Relaxed structures from a DFT study of CH2C(CH2)NC adsorbed on Ni-terminated δ-Ni2Si(100) (axes b < a < c)

They can include metastable forms and reference structures, such as a clean host or a free molecule. Learned potentials proposed many of the starting structures, and made any amorphous part.

A slab (C4H4NNi48Si24), relaxed in rev-vdW-DF2 with the first 32 atoms held:
81
Lattice="10.2355 0 0 -0.551 10.2207 0 0 0 22.5" pbc="T T F"
Ni 0.311 1.679 6
Ni 7.85 4.234 6
Ni 5.154 6.789 6
Ni 2.457 9.344 6
Ni 4.737 0.949 6.646
Ni 2.041 3.504 6.646
Ni 9.58 6.059 6.646
Ni 6.883 8.614 6.646
Si 9.008 0.055 6.872
Si 6.311 2.61 6.872
Si 3.615 5.165 6.872
Si 0.918 7.72 6.872
Si 2.542 1.332 7.232
Si -0.155 3.887 7.232
Si 7.384 6.443 7.232
Si 4.687 8.998 7.232
Ni 8.507 2.226 7.459
Ni 5.81 4.782 7.459
Ni 3.114 7.337 7.459
Ni 0.417 9.892 7.459
Ni 6.777 0.401 8.104
Ni 4.081 2.956 8.104
Ni 1.384 5.511 8.104
Ni 8.923 8.067 8.104
Ni 0.762 2.154 8.508
Ni 8.3 4.709 8.508
Ni 5.604 7.264 8.508
Ni 2.907 9.819 8.508
Ni 9.268 0.329 9.154
Ni 6.571 2.884 9.154
Ni 3.874 5.439 9.154
Ni 1.178 7.994 9.154
Si 2.307 3.766 9.301
Si 9.831 6.33 9.309
Si 7.129 8.897 9.336
Si 5.001 1.214 9.351
Si 3.353 7.589 9.726
Si 8.737 2.476 9.784
Si 6.042 5.031 9.796
Si 0.644 10.137 9.791
Ni 2.782 1.569 9.926
Ni 0.1 4.148 9.902
Ni 7.609 6.694 9.921
Ni 4.919 9.242 9.95
Ni 7.193 0.858 10.536
Ni 4.53 3.374 10.522
Ni 1.864 5.977 10.625
Ni 9.284 8.527 10.553
Ni 0.349 1.745 11.046
Ni 7.92 4.295 11.043
Ni 5.068 6.822 11.096
Ni 2.501 9.3 11.06
Ni 2.04 3.492 11.517
Ni 9.584 6.04 11.535
Ni 4.699 0.907 11.585
Ni 6.848 8.568 11.566
Si 0.86 7.699 11.937
Si 3.596 5.115 12.101
Si 8.92 -0.001 12.216
Ni 8.476 2.216 12.223
Si -0.146 3.874 12.226
Ni 5.821 4.737 12.212
Si 7.372 6.433 12.249
Ni 0.387 9.897 12.202
Si 2.525 1.319 12.258
Si 6.233 2.511 12.291
Si 4.649 8.95 12.279
Ni 3.009 7.301 12.604
Ni 6.733 0.341 12.887
Ni 4.037 2.941 12.864
Ni 1.394 5.392 13.017
Ni 8.906 8.053 12.957
C 9.75 7.623 14.464
C 2.762 7.076 14.623
C 1.533 6.348 14.909
H 3.675 6.55 14.926
H 2.737 8.127 14.937
C 1.413 4.946 15.007
N 0.376 7.123 15.138
H 2.317 4.351 15.156
H 0.488 4.53 15.406

A slab (C4H4NNi48Si24), relaxed in rev-vdW-DF2 with the first 32 atoms held:
81
Lattice="10.2355 0 0 -0.551 10.2207 0 0 0 22.5" pbc="T T F"
Ni 0.311 1.679 6
Ni 7.85 4.234 6
Ni 5.154 6.789 6
Ni 2.457 9.344 6
Ni 4.737 0.949 6.646
Ni 2.041 3.504 6.646
Ni 9.58 6.059 6.646
Ni 6.883 8.614 6.646
Si 9.008 0.055 6.872
Si 6.311 2.61 6.872
Si 3.615 5.165 6.872
Si 0.918 7.72 6.872
Si 2.542 1.332 7.232
Si -0.155 3.887 7.232
Si 7.384 6.443 7.232
Si 4.687 8.998 7.232
Ni 8.507 2.226 7.459
Ni 5.81 4.782 7.459
Ni 3.114 7.337 7.459
Ni 0.417 9.892 7.459
Ni 6.777 0.401 8.104
Ni 4.081 2.956 8.104
Ni 1.384 5.511 8.104
Ni 8.923 8.067 8.104
Ni 0.762 2.154 8.508
Ni 8.3 4.709 8.508
Ni 5.604 7.264 8.508
Ni 2.907 9.819 8.508
Ni 9.268 0.329 9.154
Ni 6.571 2.884 9.154
Ni 3.874 5.439 9.154
Ni 1.178 7.994 9.154
Si 2.307 3.766 9.301
Si 9.831 6.33 9.309
Si 7.129 8.897 9.336
Si 5.001 1.214 9.352
Si 3.354 7.589 9.726
Si 8.737 2.476 9.784
Si 6.042 5.031 9.795
Si 0.644 10.137 9.79
Ni 2.782 1.569 9.926
Ni 0.1 4.148 9.903
Ni 7.609 6.694 9.921
Ni 4.92 9.242 9.951
Ni 7.193 0.858 10.536
Ni 4.53 3.374 10.522
Ni 1.864 5.977 10.625
Ni 9.284 8.527 10.553
Ni 0.349 1.746 11.046
Ni 7.921 4.296 11.043
Ni 5.07 6.822 11.095
Ni 2.501 9.301 11.059
Ni 2.041 3.492 11.517
Ni 9.584 6.04 11.536
Ni 4.699 0.907 11.586
Ni 6.849 8.568 11.566
Si 0.861 7.699 11.935
Si 3.596 5.116 12.101
Si 8.921 0 12.216
Ni 8.476 2.216 12.223
Si -0.145 3.874 12.227
Ni 5.822 4.738 12.212
Si 7.372 6.434 12.25
Ni 0.388 9.897 12.202
Si 2.525 1.32 12.258
Si 6.233 2.512 12.291
Si 4.65 8.95 12.279
Ni 3.01 7.302 12.602
Ni 6.734 0.342 12.887
Ni 4.037 2.942 12.864
Ni 1.395 5.393 13.016
Ni 8.907 8.054 12.957
C 9.756 7.627 14.464
C 2.77 7.083 14.621
C 1.541 6.354 14.908
H 3.684 6.556 14.923
H 2.745 8.133 14.936
C 1.421 4.952 15.008
N 0.384 7.129 15.136
H 2.325 4.358 15.157
H 0.496 4.538 15.408

A slab (C4H4NNi48Si24), relaxed in rev-vdW-DF2 with the first 32 atoms held:
81
Lattice="10.2355 0 0 -0.551 10.2207 0 0 0 22.5" pbc="T T F"
Ni 0.311 1.679 6
Ni 7.85 4.234 6
Ni 5.154 6.789 6
Ni 2.457 9.344 6
Ni 4.737 0.949 6.646
Ni 2.041 3.504 6.646
Ni 9.58 6.059 6.646
Ni 6.883 8.614 6.646
Si 9.008 0.055 6.872
Si 6.311 2.61 6.872
Si 3.615 5.165 6.872
Si 0.918 7.72 6.872
Si 2.542 1.332 7.232
Si -0.155 3.887 7.232
Si 7.384 6.443 7.232
Si 4.687 8.998 7.232
Ni 8.507 2.226 7.459
Ni 5.81 4.782 7.459
Ni 3.114 7.337 7.459
Ni 0.417 9.892 7.459
Ni 6.777 0.401 8.104
Ni 4.081 2.956 8.104
Ni 1.384 5.511 8.104
Ni 8.923 8.067 8.104
Ni 0.762 2.154 8.508
Ni 8.3 4.709 8.508
Ni 5.604 7.264 8.508
Ni 2.907 9.819 8.508
Ni 9.268 0.329 9.154
Ni 6.571 2.884 9.154
Ni 3.874 5.439 9.154
Ni 1.178 7.994 9.154
Si 4.99 1.23 9.323
Si 9.834 6.328 9.335
Si 7.146 8.875 9.319
Si 2.299 3.773 9.351
Si 8.721 2.471 9.796
Si 6.036 5.024 9.771
Si 3.356 7.572 9.787
Si 0.643 10.133 9.782
Ni 2.768 1.569 9.927
Ni 0.081 4.135 9.919
Ni 4.931 9.258 9.89
Ni 7.625 6.686 9.955
Ni 4.469 3.379 10.515
Ni 1.802 5.95 10.532
Ni 7.181 0.825 10.582
Ni 9.352 8.502 10.58
Ni 0.343 1.739 11.028
Ni 5.245 6.865 11.042
Ni 2.513 9.377 11.04
Ni 7.896 4.306 11.057
Ni 4.736 0.934 11.551
Ni 2.013 3.48 11.586
Ni 9.545 6.071 11.577
Ni 6.922 8.581 11.556
Si 8.964 0.023 12.133
Ni 5.743 4.743 12.12
Si 0.924 7.669 12.139
Ni 8.487 2.223 12.222
Si 6.255 2.558 12.24
Ni 3.136 7.294 12.218
Si 4.692 8.984 12.189
Ni 0.436 9.912 12.203
Si 2.56 1.33 12.261
Si -0.184 3.909 12.252
Si 3.53 5.078 12.306
Si 7.358 6.412 12.383
Ni 4.064 2.917 12.898
Ni 1.345 5.497 12.883
Ni 6.734 0.358 12.977
Ni 9.044 8.129 12.973
C 7.315 6.446 14.375
C 6.614 9.682 14.452
H 7.869 5.556 14.711
H 6.273 6.401 14.722
C 7.991 7.716 14.79
C 9.361 7.857 15.001
H -0.253 6.963 15.077
N 7.138 8.798 15.077
H 9.741 8.766 15.468

A slab (C4H4NNi48Si24), relaxed in rev-vdW-DF2 with the first 32 atoms held:
81
Lattice="10.2355 0 0 -0.551 10.2207 0 0 0 22.5" pbc="T T F"
Ni 0.311 1.679 6
Ni 7.85 4.234 6
Ni 5.154 6.789 6
Ni 2.457 9.344 6
Ni 4.737 0.949 6.646
Ni 2.041 3.504 6.646
Ni 9.58 6.059 6.646
Ni 6.883 8.614 6.646
Si 9.008 0.055 6.872
Si 6.311 2.61 6.872
Si 3.615 5.165 6.872
Si 0.918 7.72 6.872
Si 2.542 1.332 7.232
Si -0.155 3.887 7.232
Si 7.384 6.443 7.232
Si 4.687 8.998 7.232
Ni 8.507 2.226 7.459
Ni 5.81 4.782 7.459
Ni 3.114 7.337 7.459
Ni 0.417 9.892 7.459
Ni 6.777 0.401 8.104
Ni 4.081 2.956 8.104
Ni 1.384 5.511 8.104
Ni 8.923 8.067 8.104
Ni 0.762 2.154 8.508
Ni 8.3 4.709 8.508
Ni 5.604 7.264 8.508
Ni 2.907 9.819 8.508
Ni 9.268 0.329 9.154
Ni 6.571 2.884 9.154
Ni 3.874 5.439 9.154
Ni 1.178 7.994 9.154
Si 2.311 3.763 9.339
Si 9.826 6.325 9.306
Si 7.128 8.895 9.332
Si 4.994 1.221 9.368
Si 0.666 10.159 9.729
Si 8.749 2.476 9.793
Si 6.046 5.028 9.792
Si 3.354 7.592 9.751
Ni 0.097 4.143 9.925
Ni 7.617 6.707 9.914
Ni 4.917 9.245 9.949
Ni 2.78 1.576 9.962
Ni 7.177 0.87 10.526
Ni 4.524 3.381 10.531
Ni 9.338 8.598 10.546
Ni 1.895 5.924 10.598
Ni 7.924 4.313 11.034
Ni 0.348 1.589 11.113
Ni 5.117 6.815 11.062
Ni 2.428 9.349 11.057
Ni 9.562 6.074 11.542
Ni 4.689 0.894 11.605
Ni 1.99 3.467 11.568
Ni 6.868 8.575 11.567
Si 0.909 7.688 11.78
Si 8.94 0.029 12.124
Si 3.571 5.08 12.137
Ni 8.457 2.24 12.209
Ni 5.811 4.734 12.214
Si 2.497 1.287 12.311
Si 6.213 2.506 12.311
Si -0.169 3.89 12.26
Si 7.364 6.438 12.25
Si 4.675 8.951 12.271
Ni 3.069 7.299 12.491
Ni 0.402 9.808 12.596
Ni 6.761 0.34 12.876
Ni 4.017 2.924 12.872
Ni 8.9 8.084 12.95
Ni 1.328 5.486 12.991
C 0.184 8.66 14.035
C 2.907 7.294 14.513
C 1.554 6.812 14.777
N 0.572 7.812 14.837
H 3.062 8.339 14.801
H 3.696 6.626 14.879
C 1.186 5.471 15.018
H 1.963 4.761 15.313
H 0.182 5.278 15.396

A slab (C4H4NNi48Si24), relaxed in rev-vdW-DF2 with the first 32 atoms held:
81
Lattice="10.2355 0 0 -0.551 10.2207 0 0 0 22.5" pbc="T T F"
Ni 0.311 1.679 6
Ni 7.85 4.234 6
Ni 5.154 6.789 6
Ni 2.457 9.344 6
Ni 4.737 0.949 6.646
Ni 2.041 3.504 6.646
Ni 9.58 6.059 6.646
Ni 6.883 8.614 6.646
Si 9.008 0.055 6.872
Si 6.311 2.61 6.872
Si 3.615 5.165 6.872
Si 0.918 7.72 6.872
Si 2.542 1.332 7.232
Si -0.155 3.887 7.232
Si 7.384 6.443 7.232
Si 4.687 8.998 7.232
Ni 8.507 2.226 7.459
Ni 5.81 4.782 7.459
Ni 3.114 7.337 7.459
Ni 0.417 9.892 7.459
Ni 6.777 0.401 8.104
Ni 4.081 2.956 8.104
Ni 1.384 5.511 8.104
Ni 8.923 8.067 8.104
Ni 0.762 2.154 8.508
Ni 8.3 4.709 8.508
Ni 5.604 7.264 8.508
Ni 2.907 9.819 8.508
Ni 9.268 0.329 9.154
Ni 6.571 2.884 9.154
Ni 3.874 5.439 9.154
Ni 1.178 7.994 9.154
Si 4.982 1.23 9.332
Si 9.85 6.318 9.339
Si 7.129 8.88 9.304
Si 2.298 3.776 9.368
Si 8.756 2.493 9.729
Si 6.052 5.031 9.793
Si 3.349 7.583 9.792
Si 0.657 10.147 9.75
Ni 7.635 6.698 9.923
Ni 4.92 9.262 9.913
Ni 2.771 1.58 9.95
Ni 0.084 4.131 9.962
Ni 7.192 0.933 10.546
Ni 4.48 3.425 10.526
Ni 1.827 5.936 10.531
Ni 9.433 8.478 10.598
Ni 5.226 6.868 11.035
Ni 0.283 1.682 11.057
Ni 7.887 4.144 11.113
Ni 2.417 9.369 11.063
Ni 6.865 8.63 11.539
Ni 4.721 0.908 11.567
Ni 1.992 3.449 11.606
Ni 9.528 6.022 11.568
Si 8.999 0.023 11.777
Si 6.243 2.583 12.124
Si 0.873 7.635 12.14
Ni 5.76 4.795 12.209
Ni 3.114 7.289 12.215
Si 4.666 8.992 12.249
Si 2.528 1.284 12.273
Si -0.2 3.842 12.311
Si 3.516 5.061 12.311
Si 7.368 6.445 12.257
Ni 0.369 9.852 12.496
Ni 8.492 2.142 12.596
Ni 6.752 0.417 12.949
Ni 4.064 2.894 12.876
Ni 1.321 5.478 12.872
Ni 8.861 8.042 12.991
C 8.275 1.002 14.034
C 0.183 9.83 14.516
N 8.633 0.136 14.831
H 0.891 0.654 14.805
C 9.063 9.352 14.775
H 0.967 9.159 14.888
C 8.691 8.012 15.015
H 9.463 7.3 15.316
H 7.683 7.821 15.385
